Relaxed surfaces of ScOsGe (P-62m)

Miller indices refer to the conventional cell with roughly a = 7.0 Å, c = 3.4 Å. A slab's termination, or an adsorbate's site, needn't be the most stable one. Unless it was free, the lattice is the bulk crystal's, which may come from another functional.

A (0001) slab with Ge11Sc3 beyond the crystal's formula (Ge17Os6Sc9), relaxed in r2SCAN:
32
Lattice="6.9662 0 0 -3.4831 6.0329 0 0 0 25.2203" pbc="T T F"
Ge 1.947 0 6.704
Ge -0.973 1.686 6.704
Ge 2.51 4.347 6.704
Ge 3.483 2.011 7.188
Ge 0 4.022 7.188
Ge 0 0 9.078
Sc 4.176 0 9.095
Sc 1.395 2.416 9.095
Sc -2.088 3.617 9.095
Ge 3.483 2.011 10.811
Ge 0 4.022 10.811
Os 1.763 0 10.909
Os -0.881 1.526 10.909
Os 2.602 4.506 10.909
Ge 0 0 12.61
Sc 4.181 0 12.61
Sc 1.393 2.412 12.61
Sc -2.091 3.621 12.61
Os 1.763 0 14.312
Os -0.881 1.526 14.312
Os 2.602 4.506 14.312
Ge 3.483 2.011 14.409
Ge 0 4.022 14.409
Ge 0 0 16.143
Sc 4.176 0 16.126
Sc 1.395 2.416 16.126
Sc -2.088 3.617 16.126
Ge 3.483 2.011 18.032
Ge 0 4.022 18.032
Ge 1.947 0 18.517
Ge -0.973 1.686 18.517
Ge 2.51 4.347 18.517

A (0001) slab with Ge10Os3 beyond the crystal's formula (Ge16Os9Sc6), relaxed in r2SCAN:
31
Lattice="6.9662 0 0 -3.4831 6.0329 0 0 0 25.2203" pbc="T T F"
Ge 0 0 7.008
Ge 4.364 0 7.567
Ge 1.301 2.254 7.567
Ge -2.182 3.779 7.567
Os 1.722 0 8.984
Os -0.861 1.491 8.984
Os 2.622 4.542 8.984
Ge 3.483 2.011 9.176
Ge 0 4.022 9.176
Ge 0 0 10.785
Sc 4.186 0 10.895
Sc 1.39 2.408 10.895
Sc -2.093 3.625 10.895
Os 1.723 0 12.61
Os -0.861 1.492 12.61
Ge 3.483 2.011 12.61
Ge 0 4.022 12.61
Os 2.622 4.541 12.61
Sc 4.186 0 14.326
Sc 1.39 2.408 14.326
Sc -2.093 3.625 14.326
Ge 0 0 14.436
Ge 3.483 2.011 16.045
Ge 0 4.022 16.045
Os 1.722 0 16.236
Os -0.861 1.491 16.236
Os 2.622 4.542 16.236
Ge 4.364 0 17.653
Ge 1.301 2.254 17.653
Ge -2.182 3.779 17.653
Ge 0 0 18.213

A (0001) slab with Ge6Os beyond the crystal's formula (Ge14Os9Sc8), relaxed in r2SCAN:
31
Lattice="6.9662 0 0 -3.4831 6.0329 0 0 0 25.2203" pbc="T T F"
Ge 0.025 0 7.04
Sc 4.363 0 7.495
Ge 1.279 2.307 7.525
Ge 4.762 3.725 7.525
Os 1.722 0 8.94
Os 6.103 1.473 9.011
Os 2.62 4.56 9.011
Ge 3.46 2.019 9.168
Ge -0.023 4.013 9.168
Ge 0.028 0 10.811
Sc 4.208 0 10.877
Sc 1.398 2.426 10.892
Sc 4.881 3.607 10.892
Os 1.752 0 12.61
Os -0.857 1.505 12.61
Ge 3.487 1.998 12.61
Ge 0.003 4.035 12.61
Os 2.627 4.528 12.61
Sc 4.208 0 14.344
Sc 1.398 2.426 14.328
Sc 4.881 3.607 14.328
Ge 0.028 0 14.409
Ge 3.46 2.019 16.053
Ge -0.023 4.013 16.053
Os 6.103 1.473 16.209
Os 2.62 4.56 16.209
Os 1.722 0 16.281
Sc 4.363 0 17.726
Ge 1.279 2.307 17.695
Ge 4.762 3.725 17.695
Ge 0.025 0 18.181

A (0001) slab with GeSc3 beyond the crystal's formula (Ge10Os9Sc12), relaxed in r2SCAN:
31
Lattice="6.9662 0 0 -3.4831 6.0329 0 0 0 25.2203" pbc="T T F"
Ge 0 0 7.186
Sc 4.273 0 7.495
Sc 1.347 2.332 7.495
Sc -2.137 3.701 7.495
Ge 3.483 2.011 9.029
Ge 0 4.022 9.029
Os 1.716 0 9.092
Os -0.858 1.486 9.092
Os 2.625 4.547 9.092
Ge 0 0 10.892
Sc 4.168 0 10.868
Sc 1.399 2.423 10.868
Sc -2.084 3.61 10.868
Os 1.774 0 12.61
Os -0.887 1.536 12.61
Ge 3.483 2.011 12.61
Ge 0 4.022 12.61
Os 2.596 4.497 12.61
Ge 0 0 14.328
Sc 4.168 0 14.352
Sc 1.399 2.423 14.352
Sc -2.084 3.61 14.352
Os 1.716 0 16.128
Os -0.858 1.486 16.128
Os 2.625 4.547 16.128
Ge 3.483 2.011 16.191
Ge 0 4.022 16.191
Sc 4.273 0 17.725
Sc 1.347 2.332 17.725
Sc -2.137 3.701 17.725
Ge 0 0 18.035

A (0001) slab with Ge4Sc4 beyond the crystal's formula (Ge22Os18Sc22), relaxed in r2SCAN:
62
Lattice="6.9662 0 0 0 12.0658 0 0 0 28.6604" pbc="T T F"
Ge 3.569 6.02 8.78
Ge 0.036 11.98 8.891
Ge 2.165 3.659 9.222
Sc 6.256 6.014 9.191
Sc 2.227 8.323 9.177
Sc 5.636 9.65 9.205
Sc 2.711 11.978 9.25
Sc 5.69 2.266 9.259
Os 4.421 4.489 10.628
Os 1.848 5.969 10.683
Ge 0.089 7.996 10.741
Os 0.872 1.42 10.808
Os 4.419 7.456 10.777
Ge 3.525 9.988 10.797
Os 0.896 10.523 10.817
Os 5.264 12.024 10.763
Ge 3.491 1.964 10.871
Ge 0.061 3.974 10.866
Ge 3.538 5.927 12.547
Sc 5.605 2.374 12.608
Sc 2.109 3.551 12.599
Sc 6.333 5.996 12.579
Sc 2.144 8.366 12.59
Sc 5.616 9.541 12.59
Ge 0.012 12.003 12.601
Sc 2.82 11.986 12.615
Os 0.91 1.485 14.33
Ge 3.515 1.965 14.33
Ge 0.034 3.993 14.33
Os 4.405 4.437 14.33
Os 1.791 5.959 14.33
Os 4.411 7.453 14.33
Ge 0.064 7.968 14.33
Ge 3.535 9.967 14.33
Os 0.921 10.481 14.33
Os 5.224 12.011 14.33
Sc 2.82 11.986 16.045
Sc 5.605 2.374 16.053
Sc 2.109 3.551 16.062
Ge 3.538 5.927 16.113
Sc 6.333 5.996 16.081
Sc 2.144 8.366 16.071
Sc 5.616 9.541 16.07
Ge 0.012 12.003 16.06
Ge 3.491 1.964 17.789
Ge 0.061 3.974 17.795
Os 0.896 10.523 17.843
Os 0.872 1.42 17.852
Os 4.419 7.456 17.883
Ge 0.089 7.996 17.919
Ge 3.525 9.988 17.864
Os 5.264 12.024 17.898
Os 4.421 4.489 18.033
Os 1.848 5.969 17.977
Sc 5.69 2.266 19.402
Ge 2.165 3.659 19.438
Sc 2.711 11.978 19.411
Sc 6.256 6.014 19.469
Sc 2.227 8.323 19.483
Sc 5.636 9.65 19.456
Ge 0.036 11.98 19.77
Ge 3.569 6.02 19.88

A (0001) slab with Ge6Sc6 beyond the crystal's formula (Ge24Os18Sc24), relaxed in r2SCAN:
66
Lattice="6.9662 0 0 0 12.0658 0 0 0 28.6604" pbc="T T F"
Ge 6.911 7.828 7.262
Ge 5.519 5.891 7.595
Ge 0.091 11.977 8.921
Ge 3.494 6.076 9.079
Sc 1.251 9.479 9.073
Sc 1.37 2.28 9.223
Sc 4.934 3.694 9.188
Sc 0.779 6.053 9.242
Sc 5.022 8.39 9.158
Sc 4.37 11.992 9.188
Ge 3.45 9.988 10.629
Ge 3.547 1.955 10.689
Os 6.156 1.433 10.781
Ge 0.071 3.963 10.806
Os 2.692 4.466 10.827
Os 6.142 10.516 10.794
Os 1.775 12.031 10.796
Os 5.294 5.966 10.859
Os 2.636 7.497 10.898
Ge 0.039 8.002 10.991
Sc 4.213 11.998 12.542
Sc 1.469 2.341 12.578
Sc 4.937 3.526 12.583
Sc 0.751 5.948 12.624
Ge 3.535 5.967 12.623
Sc 4.873 8.444 12.596
Sc 1.469 9.636 12.6
Ge 0.049 12.017 12.588
Os 6.124 1.461 14.33
Ge 3.544 1.926 14.33
Ge 0.051 3.929 14.33
Os 2.659 4.419 14.33
Os 5.32 5.987 14.33
Os 2.64 7.533 14.33
Ge 0.029 8.009 14.33
Ge 3.53 10.046 14.33
Os 6.121 10.495 14.33
Os 1.807 12.019 14.33
Sc 0.751 5.948 16.037
Ge 3.535 5.967 16.038
Sc 1.469 2.341 16.083
Sc 4.937 3.526 16.078
Sc 4.873 8.444 16.064
Sc 1.469 9.636 16.06
Ge 0.049 12.017 16.072
Sc 4.213 11.998 16.118
Ge 0.039 8.002 17.67
Os 2.692 4.466 17.833
Os 5.294 5.966 17.801
Os 2.636 7.497 17.763
Os 6.156 1.433 17.879
Ge 0.071 3.963 17.855
Os 6.142 10.516 17.867
Os 1.775 12.031 17.864
Ge 3.547 1.955 17.972
Ge 3.45 9.988 18.031
Sc 1.37 2.28 19.437
Sc 0.779 6.053 19.419
Sc 4.934 3.694 19.472
Sc 5.022 8.39 19.503
Sc 4.37 11.992 19.472
Ge 3.494 6.076 19.581
Sc 1.251 9.479 19.587
Ge 0.091 11.977 19.739
Ge 5.519 5.891 21.065
Ge 6.911 7.828 21.399

A (0001) slab with Ge6Sc2 beyond the crystal's formula (Ge24Os18Sc20), relaxed in r2SCAN:
62
Lattice="6.9662 0 0 0 12.0658 0 0 0 28.6604" pbc="T T F"
Ge 5.854 1.53 7.959
Ge 2.371 4.503 7.959
Sc 1.167 2.342 9.183
Sc 4.65 3.691 9.183
Ge 3.45 6.352 9.16
Ge 6.933 11.747 9.16
Sc 0.617 6.036 9.308
Sc 4.1 12.063 9.308
Ge 6.719 8.189 10.704
Ge 3.236 9.91 10.704
Os 5.918 1.516 10.839
Os 2.435 4.517 10.839
Os 1.656 0.005 10.881
Ge 3.319 2.019 10.937
Ge 6.802 4.014 10.937
Os 5.139 6.027 10.881
Os 2.336 7.573 10.991
Os 5.819 10.526 10.991
Ge 6.821 0.017 12.599
Sc 1.241 2.417 12.626
Sc 4.724 3.616 12.626
Ge 3.338 6.015 12.599
Sc 0.528 6.082 12.6
Sc 4.684 8.447 12.588
Sc 1.201 9.651 12.588
Sc 4.011 12.017 12.6
Os 1.614 0.009 14.33
Os 5.921 1.548 14.33
Ge 3.337 1.992 14.33
Ge 6.82 4.041 14.33
Os 2.438 4.485 14.33
Os 5.097 6.024 14.33
Os 2.409 7.55 14.33
Ge 6.772 8.064 14.33
Ge 3.289 10.035 14.33
Os 5.892 10.549 14.33
Sc 1.241 2.417 16.034
Sc 4.724 3.616 16.034
Ge 6.821 0.017 16.062
Ge 3.338 6.015 16.062
Sc 0.528 6.082 16.06
Sc 4.684 8.447 16.073
Sc 1.201 9.651 16.073
Sc 4.011 12.017 16.06
Ge 3.319 2.019 17.723
Ge 6.802 4.014 17.723
Os 2.336 7.573 17.67
Os 5.819 10.526 17.67
Os 1.656 0.005 17.78
Os 5.918 1.516 17.822
Os 2.435 4.517 17.822
Os 5.139 6.027 17.78
Ge 6.719 8.189 17.956
Ge 3.236 9.91 17.956
Sc 0.617 6.036 19.353
Sc 4.1 12.063 19.353
Sc 1.167 2.342 19.478
Sc 4.65 3.691 19.478
Ge 3.45 6.352 19.501
Ge 6.933 11.747 19.501
Ge 5.854 1.53 20.702
Ge 2.371 4.503 20.702

A (0001) slab with Ge8 beyond the crystal's formula (Ge26Os18Sc18), relaxed in r2SCAN:
62
Lattice="6.9662 0 0 0 12.0658 0 0 0 25.2203" pbc="T T F"
Ge 6.911 0.039 7.046
Ge 3.543 5.98 7.083
Sc 1.372 2.228 7.509
Sc 4.818 3.601 7.52
Sc 0.864 6.044 7.483
Ge 1.27 9.838 7.517
Ge 4.261 0.193 7.552
Ge 4.841 8.325 7.553
Os 6.079 10.626 8.92
Ge 0.02 4.012 8.976
Os 2.645 4.513 9.042
Os 5.221 6.024 9.002
Os 2.656 7.482 8.98
Os 1.683 12.06 9.031
Os 6.099 1.507 9.053
Ge 3.464 10.068 9.121
Ge 0.028 8.073 9.171
Ge 3.449 2.007 9.257
Ge 3.494 6.041 10.832
Ge 6.933 12.019 10.828
Sc 1.339 2.413 10.897
Sc 4.915 3.63 10.874
Sc 0.7 6.016 10.854
Sc 4.884 8.449 10.871
Sc 1.407 9.653 10.89
Sc 4.152 12.042 10.89
Os 6.081 1.484 12.61
Ge 3.475 2.016 12.61
Ge 0.003 4.041 12.61
Os 2.618 4.533 12.61
Os 5.244 6.06 12.61
Os 2.618 7.56 12.61
Ge 0.012 8.032 12.61
Ge 3.494 10.034 12.61
Os 6.09 10.518 12.61
Os 1.733 12.044 12.61
Sc 1.339 2.413 14.323
Sc 4.915 3.63 14.346
Sc 4.884 8.449 14.349
Sc 1.407 9.653 14.33
Sc 4.152 12.042 14.33
Sc 0.7 6.016 14.366
Ge 3.494 6.041 14.388
Ge 6.933 12.019 14.393
Ge 3.449 2.007 15.963
Ge 0.028 8.073 16.05
Ge 3.464 10.068 16.099
Os 6.099 1.507 16.167
Ge 0.02 4.012 16.244
Os 2.645 4.513 16.179
Os 5.221 6.024 16.218
Os 2.656 7.482 16.24
Os 1.683 12.06 16.189
Os 6.079 10.626 16.3
Ge 4.261 0.193 17.669
Sc 1.372 2.228 17.712
Sc 4.818 3.601 17.701
Sc 0.864 6.044 17.737
Ge 4.841 8.325 17.667
Ge 1.27 9.838 17.704
Ge 3.543 5.98 18.138
Ge 6.911 0.039 18.174

A (0001) slab with Ge10Sc4 beyond the crystal's formula (Ge28Os18Sc22), relaxed in r2SCAN:
68
Lattice="6.9662 0 0 0 12.0658 0 0 0 28.6604" pbc="T T F"
Ge 3.359 2.167 7.241
Ge 2.301 4.302 7.695
Ge 2.163 10.825 8.403
Ge 0.827 8.805 8.948
Sc 4.269 0.222 9.044
Ge 3.557 6.052 8.977
Ge 6.883 11.811 9.026
Sc 1.309 2.115 9.135
Sc 4.76 3.521 9.148
Sc 0.677 5.991 9.176
Sc 4.953 8.435 9.246
Ge 6.916 3.93 10.733
Os 2.551 4.485 10.749
Os 2.533 7.502 10.724
Ge 3.374 10.048 10.701
Os 6.028 1.431 10.829
Os 5.189 6.005 10.83
Os 6.019 10.422 10.847
Ge 3.403 1.957 10.925
Os 1.685 12.017 10.863
Ge 6.897 7.93 11.123
Sc 1.31 2.364 12.589
Sc 4.837 3.553 12.588
Sc 0.625 5.873 12.622
Ge 3.396 5.972 12.559
Sc 4.736 8.404 12.622
Sc 1.37 9.618 12.602
Sc 4.104 11.988 12.585
Ge 6.882 11.991 12.599
Os 6.003 1.453 14.33
Ge 3.413 1.958 14.33
Ge 6.887 3.926 14.33
Os 2.546 4.446 14.33
Os 5.164 5.967 14.33
Os 2.542 7.488 14.33
Ge 6.902 7.967 14.33
Ge 3.417 10.015 14.33
Os 6.02 10.46 14.33
Os 1.696 12.02 14.33
Sc 0.625 5.873 16.039
Sc 4.736 8.404 16.039
Sc 1.31 2.364 16.071
Sc 4.837 3.553 16.072
Ge 3.396 5.972 16.101
Sc 1.37 9.618 16.058
Sc 4.104 11.988 16.075
Ge 6.882 11.991 16.062
Ge 6.897 7.93 17.537
Ge 3.403 1.957 17.736
Os 6.028 1.431 17.832
Os 5.189 6.005 17.831
Os 6.019 10.422 17.813
Os 1.685 12.017 17.797
Ge 6.916 3.93 17.927
Os 2.551 4.485 17.911
Os 2.533 7.502 17.936
Ge 3.374 10.048 17.959
Sc 4.953 8.435 19.415
Sc 1.309 2.115 19.525
Sc 4.76 3.521 19.513
Sc 0.677 5.991 19.485
Sc 4.269 0.222 19.616
Ge 6.883 11.811 19.635
Ge 3.557 6.052 19.684
Ge 0.827 8.805 19.712
Ge 2.163 10.825 20.257
Ge 2.301 4.302 20.966
Ge 3.359 2.167 21.42

A (0001) slab with Ge8Sc4 beyond the crystal's formula (Ge26Os18Sc22), relaxed in r2SCAN:
66
Lattice="6.9662 0 0 0 12.0658 0 0 0 28.6604" pbc="T T F"
Ge 3.275 10.054 7.313
Ge 0.882 10.144 7.739
Ge 3.561 5.805 8.826
Ge 6.939 0.025 9.03
Sc 5.455 9.643 8.999
Sc 2.305 8.192 9.123
Sc 6.209 5.93 9.206
Sc 2.76 11.933 9.188
Sc 5.493 2.323 9.295
Ge 2.215 3.476 9.294
Os 1.813 5.851 10.679
Ge 0.036 7.975 10.67
Os 4.407 4.39 10.76
Os 4.405 7.363 10.772
Os 0.87 10.447 10.766
Os 5.203 11.966 10.808
Os 0.837 1.417 10.887
Ge 0.04 3.905 10.859
Ge 3.501 9.919 10.891
Ge 3.448 1.858 11
Sc 5.606 2.298 12.631
Sc 2.08 3.517 12.623
Ge 3.481 5.898 12.563
Sc 6.29 5.952 12.565
Sc 2.075 8.294 12.554
Sc 5.587 9.452 12.575
Sc 2.777 11.88 12.643
Ge 6.959 11.903 12.591
Os 0.879 1.406 14.33
Ge 3.482 1.892 14.33
Ge 6.962 3.95 14.33
Os 4.367 4.385 14.33
Os 1.746 5.9 14.33
Os 4.379 7.398 14.33
Ge 0.03 7.903 14.33
Ge 3.497 9.862 14.33
Os 0.896 10.399 14.33
Os 5.193 11.926 14.33
Sc 5.606 2.298 16.029
Sc 2.08 3.517 16.038
Sc 2.777 11.88 16.018
Ge 3.481 5.898 16.097
Sc 6.29 5.952 16.096
Sc 2.075 8.294 16.106
Sc 5.587 9.452 16.086
Ge 6.959 11.903 16.07
Ge 3.448 1.858 17.66
Os 0.837 1.417 17.773
Ge 0.04 3.905 17.801
Ge 3.501 9.919 17.77
Os 4.407 4.39 17.9
Os 4.405 7.363 17.888
Os 0.87 10.447 17.894
Os 5.203 11.966 17.852
Os 1.813 5.851 17.982
Ge 0.036 7.975 17.99
Sc 5.493 2.323 19.365
Ge 2.215 3.476 19.366
Sc 6.209 5.93 19.455
Sc 2.305 8.192 19.537
Sc 2.76 11.933 19.473
Ge 6.939 0.025 19.63
Sc 5.455 9.643 19.662
Ge 3.561 5.805 19.834
Ge 0.882 10.144 20.921
Ge 3.275 10.054 21.347
